Relaxed crystal structures

CdFe2O4 (Fd-3m), relaxed in r2SCAN:
{"group": "Fd-3m", "origin": 2, "cell": {"a": 8.71}, "sites": [["Cd", "8a", 0.125, 0.125, 0.125], ["Fe", "16d", 0.5, 0.5, 0.5], ["O", "32e", 0.2675, 0.2675, 0.2675]]}

Tb2MnSe4 (Fd-3m), relaxed in r2SCAN:
{"group": "Fd-3m", "origin": 2, "cell": {"a": 11.605}, "sites": [["Tb", "16c", 0, 0, 0], ["Mn", "8b", 0.375, 0.375, 0.375], ["Se", "32e", 0.247, 0.247, 0.247]]}

CdFe2O4 (Fd-3m), relaxed in PBE0:
{"group": "Fd-3m", "origin": 2, "cell": {"a": 8.71}, "sites": [["Cd", "8a", 0.125, 0.125, 0.125], ["Fe", "16d", 0.5, 0.5, 0.5], ["O", "32e", 0.2674, 0.2674, 0.2674]]}
